Relaxed structures: R3m ZrCl2(0001) on F-43m InP(110)

10 cells of ZrCl2(0001) on 4 of InP(110), with [10-10] along [001]; the film is strained by +0.3% and −1.8% in the plane and +0.7% along its normal. The learned potential PET-MAD placed the film on the substrate, for up to three pairs of terminations. DFT then relaxed up to 6 Å on each side of the interface, with the rest of the substrate held and the rest of the film rigid, and the same atoms of each slab alone.

The interface (80 Cl, 44 In, 44 P and 40 Zr atoms), relaxed in r2SCAN+rVV10:
208
Lattice="0 5.886 0 -16.6482 0 0 0 0 60.48" pbc="T T F"
P -14.569 4.235 6.569
P -10.407 4.235 6.569
P -6.245 4.235 6.569
P -2.083 4.235 6.569
In -12.489 5.468 7.23
In -8.327 5.468 7.23
In -4.165 5.468 7.23
In -0.003 5.468 7.23
In -14.565 2.93 8.789
In -10.403 2.93 8.789
In -6.24 2.93 8.789
In -2.079 2.93 8.789
P -16.646 1.466 8.889
P -12.484 1.466 8.889
P -8.322 1.466 8.889
P -4.16 1.466 8.889
P -14.566 4.383 10.923
P -10.404 4.383 10.923
P -6.242 4.383 10.923
P -2.08 4.383 10.923
In -16.646 5.865 10.983
In -12.484 5.865 10.983
In -8.322 5.865 10.983
In -4.16 5.865 10.983
P -12.486 1.472 13.029
P -8.324 1.472 13.029
P -4.162 1.472 13.029
P 0 1.472 13.029
In -14.567 2.943 13.029
In -10.405 2.943 13.029
In -6.243 2.943 13.029
In -2.081 2.943 13.029
In -12.486 0 15.11
In -8.324 0 15.11
In -4.162 0 15.11
In 0 0 15.11
P -14.567 4.415 15.11
P -10.405 4.415 15.11
P -6.243 4.415 15.11
P -2.081 4.415 15.11
P -12.486 1.472 17.191
P -8.324 1.472 17.191
P -4.162 1.472 17.191
P 0 1.472 17.191
In -14.567 2.943 17.191
In -10.405 2.943 17.191
In -6.243 2.943 17.191
In -2.081 2.943 17.191
In -12.486 0 19.272
In -8.324 0 19.272
In -4.162 0 19.272
In 0 0 19.272
P -14.567 4.415 19.272
P -10.405 4.415 19.272
P -6.243 4.415 19.272
P -2.081 4.415 19.272
P -12.486 1.472 21.353
P -8.324 1.472 21.353
P -4.162 1.472 21.353
P 0 1.472 21.353
In -14.567 2.943 21.353
In -10.405 2.943 21.353
In -6.243 2.943 21.353
In -2.081 2.943 21.353
In -12.488 5.87 23.412
In -8.326 5.87 23.411
In -4.164 5.871 23.411
In -0.003 5.87 23.411
P -14.57 4.389 23.455
P -10.407 4.389 23.455
P -6.244 4.388 23.455
P -2.084 4.388 23.455
P -12.491 1.478 25.5
P -8.328 1.476 25.501
P -4.166 1.475 25.502
P -0.005 1.476 25.5
In -6.247 2.949 25.597
In -2.085 2.949 25.597
In -14.572 2.952 25.599
In -10.409 2.951 25.599
In -12.492 5.489 27.183
In -8.324 5.484 27.18
In -4.168 5.481 27.178
In -0.013 5.485 27.18
P -14.576 4.242 27.809
P -10.409 4.241 27.81
P -6.246 4.228 27.817
P -2.09 4.228 27.817
Cl -14.179 2.748 31.01
Cl -10.856 2.749 31.009
Cl -7.528 2.762 30.995
Cl -4.193 2.77 30.986
Cl -0.859 2.761 30.995
Cl -15.852 5.707 30.992
Cl -12.517 5.701 30.986
Cl -9.183 5.708 30.993
Cl -5.856 5.72 31.003
Cl -2.531 5.719 31.002
Zr -14.182 0.805 32.723
Zr -10.852 0.805 32.723
Zr -7.523 0.814 32.724
Zr -4.194 0.818 32.724
Zr -0.864 0.813 32.724
Zr -15.846 3.748 32.719
Zr -12.518 3.743 32.721
Zr -9.189 3.749 32.719
Zr -5.859 3.756 32.715
Zr -2.528 3.756 32.715
Cl -14.183 2.759 34.446
Cl -10.852 2.759 34.446
Cl -7.522 2.768 34.443
Cl -4.194 2.772 34.441
Cl -0.866 2.767 34.443
Cl -15.848 5.702 34.444
Cl -12.517 5.699 34.443
Cl -9.187 5.703 34.444
Cl -5.858 5.709 34.443
Cl -2.529 5.708 34.443
Cl -15.845 1.761 37.485
Cl -12.516 1.761 37.485
Cl -9.186 1.761 37.485
Cl -5.856 1.761 37.485
Cl -2.527 1.761 37.485
Cl -14.181 4.704 37.485
Cl -10.851 4.704 37.485
Cl -7.521 4.704 37.485
Cl -4.192 4.704 37.485
Cl -0.862 4.704 37.485
Zr -14.181 2.753 39.21
Zr -10.851 2.753 39.21
Zr -7.522 2.753 39.21
Zr -4.192 2.753 39.21
Zr -0.863 2.753 39.21
Zr -15.846 5.696 39.21
Zr -12.516 5.696 39.21
Zr -9.187 5.696 39.21
Zr -5.857 5.696 39.21
Zr -2.527 5.696 39.21
Cl -15.845 1.762 40.934
Cl -12.516 1.762 40.934
Cl -9.186 1.762 40.934
Cl -5.856 1.762 40.934
Cl -2.527 1.762 40.934
Cl -14.181 4.705 40.934
Cl -10.851 4.705 40.934
Cl -7.521 4.705 40.934
Cl -4.192 4.705 40.934
Cl -0.862 4.705 40.934
Cl -14.181 0.78 44.003
Cl -10.851 0.78 44.003
Cl -7.521 0.78 44.003
Cl -4.192 0.78 44.003
Cl -0.862 0.78 44.003
Cl -15.845 3.723 44.003
Cl -12.516 3.723 44.003
Cl -9.186 3.723 44.003
Cl -5.856 3.723 44.003
Cl -2.527 3.723 44.003
Zr -15.846 1.772 45.727
Zr -12.516 1.772 45.727
Zr -9.187 1.772 45.727
Zr -5.857 1.772 45.727
Zr -2.527 1.772 45.727
Zr -14.181 4.715 45.727
Zr -10.851 4.715 45.727
Zr -7.522 4.715 45.727
Zr -4.192 4.715 45.727
Zr -0.863 4.715 45.727
Cl -14.181 0.781 47.451
Cl -10.851 0.781 47.451
Cl -7.521 0.781 47.451
Cl -4.192 0.781 47.451
Cl -0.862 0.781 47.451
Cl -15.845 3.724 47.451
Cl -12.516 3.724 47.451
Cl -9.186 3.724 47.451
Cl -5.856 3.724 47.451
Cl -2.527 3.724 47.451
Cl -14.178 2.73 50.472
Cl -10.849 2.73 50.472
Cl -7.519 2.73 50.472
Cl -4.19 2.73 50.472
Cl -0.86 2.73 50.472
Cl -15.843 5.673 50.472
Cl -12.514 5.673 50.472
Cl -9.184 5.673 50.472
Cl -5.854 5.673 50.472
Cl -2.525 5.673 50.472
Zr -14.18 0.776 52.196
Zr -10.851 0.776 52.196
Zr -7.521 0.776 52.196
Zr -4.191 0.776 52.196
Zr -0.862 0.776 52.196
Zr -15.845 3.719 52.196
Zr -12.515 3.719 52.196
Zr -9.186 3.719 52.196
Zr -5.856 3.719 52.196
Zr -2.527 3.719 52.196
Cl -14.179 2.729 53.923
Cl -10.849 2.729 53.923
Cl -7.52 2.729 53.923
Cl -4.19 2.729 53.923
Cl -0.86 2.729 53.923
Cl -15.844 5.672 53.923
Cl -12.514 5.672 53.923
Cl -9.184 5.672 53.923
Cl -5.855 5.672 53.923
Cl -2.525 5.672 53.923

The strained slab of R3m ZrCl2(0001) alone (80 Cl and 40 Zr atoms), relaxed in r2SCAN+rVV10:
120
Lattice="0 5.886 0 -16.6482 0 0 0 0 36" pbc="T T F"
Cl -14.182 2.772 6.546
Cl -10.852 2.772 6.547
Cl -7.522 2.772 6.545
Cl -4.192 2.771 6.545
Cl -0.864 2.772 6.546
Cl -15.846 5.715 6.546
Cl -12.518 5.715 6.546
Cl -9.187 5.714 6.546
Cl -5.857 5.715 6.545
Cl -2.528 5.715 6.546
Zr -14.182 0.822 8.275
Zr -10.852 0.821 8.275
Zr -7.522 0.822 8.274
Zr -4.193 0.822 8.275
Zr -0.863 0.821 8.275
Zr -15.846 3.765 8.275
Zr -12.518 3.766 8.276
Zr -9.186 3.765 8.276
Zr -5.857 3.765 8.275
Zr -2.527 3.765 8.276
Cl -14.182 2.774 10.003
Cl -10.852 2.775 10.002
Cl -7.522 2.775 10.003
Cl -4.193 2.775 10.003
Cl -0.863 2.775 10.003
Cl -15.846 5.717 10.003
Cl -12.517 5.718 10.003
Cl -9.186 5.718 10.003
Cl -5.857 5.718 10.002
Cl -2.528 5.718 10.003
Cl -15.842 1.775 13.017
Cl -12.512 1.775 13.017
Cl -9.183 1.775 13.017
Cl -5.853 1.775 13.017
Cl -2.523 1.775 13.017
Cl -14.177 4.718 13.017
Cl -10.847 4.718 13.017
Cl -7.518 4.718 13.017
Cl -4.188 4.718 13.017
Cl -0.859 4.718 13.017
Zr -14.178 2.767 14.742
Zr -10.848 2.767 14.742
Zr -7.518 2.767 14.742
Zr -4.189 2.767 14.742
Zr -0.859 2.767 14.742
Zr -15.842 5.71 14.742
Zr -12.513 5.71 14.742
Zr -9.183 5.71 14.742
Zr -5.854 5.71 14.742
Zr -2.524 5.71 14.742
Cl -15.842 1.776 16.466
Cl -12.512 1.776 16.466
Cl -9.183 1.776 16.466
Cl -5.853 1.776 16.466
Cl -2.523 1.776 16.466
Cl -14.177 4.719 16.466
Cl -10.848 4.719 16.466
Cl -7.518 4.719 16.466
Cl -4.188 4.719 16.466
Cl -0.859 4.719 16.466
Cl -14.177 0.794 19.535
Cl -10.847 0.794 19.535
Cl -7.518 0.794 19.535
Cl -4.188 0.794 19.535
Cl -0.859 0.794 19.535
Cl -15.842 3.737 19.535
Cl -12.512 3.737 19.535
Cl -9.183 3.737 19.535
Cl -5.853 3.737 19.535
Cl -2.523 3.737 19.535
Zr -15.842 1.786 21.259
Zr -12.513 1.786 21.259
Zr -9.183 1.786 21.259
Zr -5.854 1.786 21.259
Zr -2.524 1.786 21.259
Zr -14.178 4.729 21.259
Zr -10.848 4.729 21.259
Zr -7.518 4.729 21.259
Zr -4.189 4.729 21.259
Zr -0.859 4.729 21.259
Cl -14.177 0.795 22.983
Cl -10.848 0.795 22.983
Cl -7.518 0.795 22.983
Cl -4.188 0.795 22.983
Cl -0.859 0.795 22.983
Cl -15.842 3.738 22.983
Cl -12.512 3.738 22.983
Cl -9.183 3.738 22.983
Cl -5.853 3.738 22.983
Cl -2.523 3.738 22.983
Cl -14.175 2.744 26.004
Cl -10.845 2.744 26.004
Cl -7.516 2.744 26.004
Cl -4.186 2.744 26.004
Cl -0.856 2.744 26.004
Cl -15.84 5.687 26.004
Cl -12.51 5.687 26.004
Cl -9.181 5.687 26.004
Cl -5.851 5.687 26.004
Cl -2.521 5.687 26.004
Zr -14.177 0.79 27.728
Zr -10.847 0.79 27.728
Zr -7.517 0.79 27.728
Zr -4.188 0.79 27.728
Zr -0.858 0.79 27.728
Zr -15.841 3.733 27.728
Zr -12.512 3.733 27.728
Zr -9.182 3.733 27.728
Zr -5.853 3.733 27.728
Zr -2.523 3.733 27.728
Cl -14.175 2.743 29.455
Cl -10.846 2.743 29.455
Cl -7.516 2.743 29.455
Cl -4.186 2.743 29.455
Cl -0.857 2.743 29.455
Cl -15.84 5.686 29.455
Cl -12.511 5.686 29.455
Cl -9.181 5.686 29.455
Cl -5.851 5.686 29.455
Cl -2.522 5.686 29.455
